Relaxed surfaces of Si2N3H (Cmc21)

Miller indices refer to the conventional cell with roughly a = 9.3 Å, b = 5.5 Å, c = 4.9 Å. A slab's termination, or an adsorbate's site, needn't be the most stable one. Unless it was free, the lattice is the bulk crystal's, which may come from another functional.

A (110) slab (6 H, 18 N and 12 Si atoms), relaxed in r2SCAN:
36
Lattice="4.8214 0 0 0 5.3372 0 0 0 26.7902" pbc="T T F"
N 0.652 1.447 7.276
H 3.867 3.281 7.317
Si 2.207 1.712 7.572
N 2.874 3.244 7.55
N 3.124 0.52 8.315
Si 4.818 0.741 8.641
Si 2.401 4.367 8.789
N 0.705 4.512 9.073
N 0.209 1.785 10.036
Si 4.804 3.479 10.29
N 3.125 3.915 10.296
H 0.769 1.368 10.775
H 3.348 0.949 11.509
N 0.713 3.851 11.82
Si 2.399 4.228 11.84
N 2.718 0.543 12.2
N 3.125 3.16 12.995
Si 4.81 3.364 13.319
Si 2.4 1.657 13.471
N 0.714 1.86 13.795
N 0.308 4.477 14.591
Si 4.81 0.792 14.95
N 3.124 1.169 14.97
H 0.937 4.071 15.281
H 3.18 3.653 16.015
N 0.715 1.105 16.494
Si 2.393 1.541 16.5
N 2.62 3.235 16.755
N 3.116 0.508 17.717
Si 4.811 0.654 18.001
Si 2.408 4.279 18.149
N 0.713 4.501 18.475
N 0.463 1.776 19.24
Si 4.617 3.309 19.218
H 1.456 1.739 19.473
N 3.062 3.573 19.514

A (010) slab (8 H, 24 N and 16 Si atoms), relaxed in r2SCAN:
48
Lattice="4.8214 0 0 0 9.1985 0 0 0 23.4715" pbc="T T F"
H 3.017 0 6.676
N 3.099 2.759 7.035
N 0.533 4.599 6.983
H 1.56 4.599 7.012
N 3.099 6.44 7.035
Si 4.644 3.094 7.35
Si 4.644 6.104 7.35
N 2.672 0 7.631
Si 2.425 1.647 8.127
Si 2.425 7.551 8.127
N 0.734 2.057 8.332
N 0.734 7.141 8.332
H 2.95 4.599 9.385
N 3.113 1.899 9.724
N 3.113 7.299 9.724
Si 4.807 1.61 9.868
Si 4.807 7.588 9.868
N 0.38 0 10.316
N 2.756 4.599 10.382
Si 2.408 2.982 10.889
Si 2.408 6.217 10.889
H 1.15 0 10.981
N 0.717 2.646 11.048
N 0.717 6.553 11.048
N 3.128 2.646 12.423
N 3.128 6.553 12.423
H 3.56 0 12.49
Si 4.818 2.982 12.583
Si 4.818 6.217 12.583
N 0.345 4.599 13.089
N 2.791 0 13.155
Si 2.396 1.61 13.604
Si 2.396 7.588 13.604
N 0.703 1.899 13.748
N 0.703 7.299 13.748
H 0.54 4.599 14.087
N 3.144 2.057 15.139
N 3.144 7.141 15.139
Si 0.015 1.647 15.345
Si 0.015 7.551 15.345
N 0.262 0 15.841
Si 2.233 3.094 16.122
Si 2.233 6.104 16.122
N 0.688 2.759 16.437
N 0.688 6.44 16.437
N 2.944 4.599 16.488
H 3.971 4.599 16.46
H 0.607 0 16.795

A (201) slab (16 H, 48 N and 32 Si atoms), relaxed in r2SCAN with the first 38 atoms held:
96
Lattice="7.1925 0 0 -3.1144 10.0347 0 0 0 27.475" pbc="T T F"
Si -0.041 2.013 11.112
Si 1.998 7.03 11.112
N 3.666 2.94 11.837
N -1.487 7.958 11.837
N 0.812 3.327 11.852
N 2.851 8.344 11.852
Si 0.089 4.883 12.118
Si 2.128 9.9 12.118
H 4.401 3.474 12.295
H -0.752 8.492 12.295
N 6.52 1.007 12.378
N 1.367 6.024 12.378
Si 2.222 2.947 12.775
Si 4.261 7.965 12.775
N 1.916 1.411 13.516
N -0.923 4.714 13.501
N 3.955 6.428 13.516
N 1.116 9.731 13.501
Si 0.313 0.8 13.782
Si 2.352 5.817 13.782
H -0.768 3.818 13.959
N 2.471 4.108 14.042
H 1.271 8.836 13.959
N -2.683 9.125 14.042
Si 3.191 0.699 14.439
Si 5.23 5.716 14.439
N -0.294 1.627 15.165
N 4.044 2.013 15.18
N 1.745 6.644 15.165
N -1.11 7.031 15.18
Si 3.321 3.569 15.446
Si -1.832 8.586 15.446
H 0.441 2.161 15.623
H 2.48 7.178 15.623
N 4.599 4.711 15.706
N -0.555 9.728 15.706
Si 5.454 1.634 16.103
Si 0.3 6.651 16.103
N 2.499 3.858 6.783
N -2.655 8.876 6.783
Si 1.079 3.299 7.416
Si 3.118 8.316 7.415
N 0.745 1.75 7.73
N 2.784 6.768 7.73
Si 3.526 3.551 7.986
Si -1.628 8.569 7.986
H 5.723 0.372 8.15
H 0.569 5.389 8.149
N 0.168 4.455 8.236
N 2.207 9.472 8.236
N 4.637 4.641 8.579
N -0.516 9.658 8.579
Si 1.862 1.197 8.814
Si 3.901 6.215 8.813
N 3.309 2.242 9.031
N -1.844 7.259 9.031
Si -1.081 4.285 9.417
Si 0.958 9.302 9.417
N 5.894 2.728 10.159
N 0.741 7.746 10.159
N 1.097 1.011 10.338
N 3.136 6.029 10.338
Si 4.287 2.099 10.451
Si -0.866 7.117 10.451
N 4.394 0.394 10.705
N -0.76 5.411 10.705
H 1.308 0.165 10.853
H 3.347 5.183 10.853
N 5.143 0.042 16.872
N 2.392 3.449 16.863
N -0.011 5.06 16.872
N 4.431 8.465 16.862
Si 5.509 4.594 17.16
Si 0.356 9.611 17.16
H 2.893 2.769 17.438
N 5.566 2.825 17.413
H -2.258 7.785 17.436
N 0.413 7.843 17.413
Si 1.231 4.274 17.81
Si 3.271 9.291 17.81
N 2.813 0.592 18.354
N 4.851 5.608 18.355
Si 1.39 1.284 18.575
Si 3.429 6.301 18.576
N -0.163 0.62 18.668
N 1.875 5.639 18.668
Si 6.339 2.25 18.828
N 0.792 2.902 18.837
Si 1.186 7.27 18.829
N 2.832 7.919 18.838
H 4.421 2.423 20.132
H -0.729 7.45 20.137
N 5.417 2.57 20.206
N 0.266 7.599 20.206
H 5.754 2.322 21.122
H 0.608 7.365 21.124
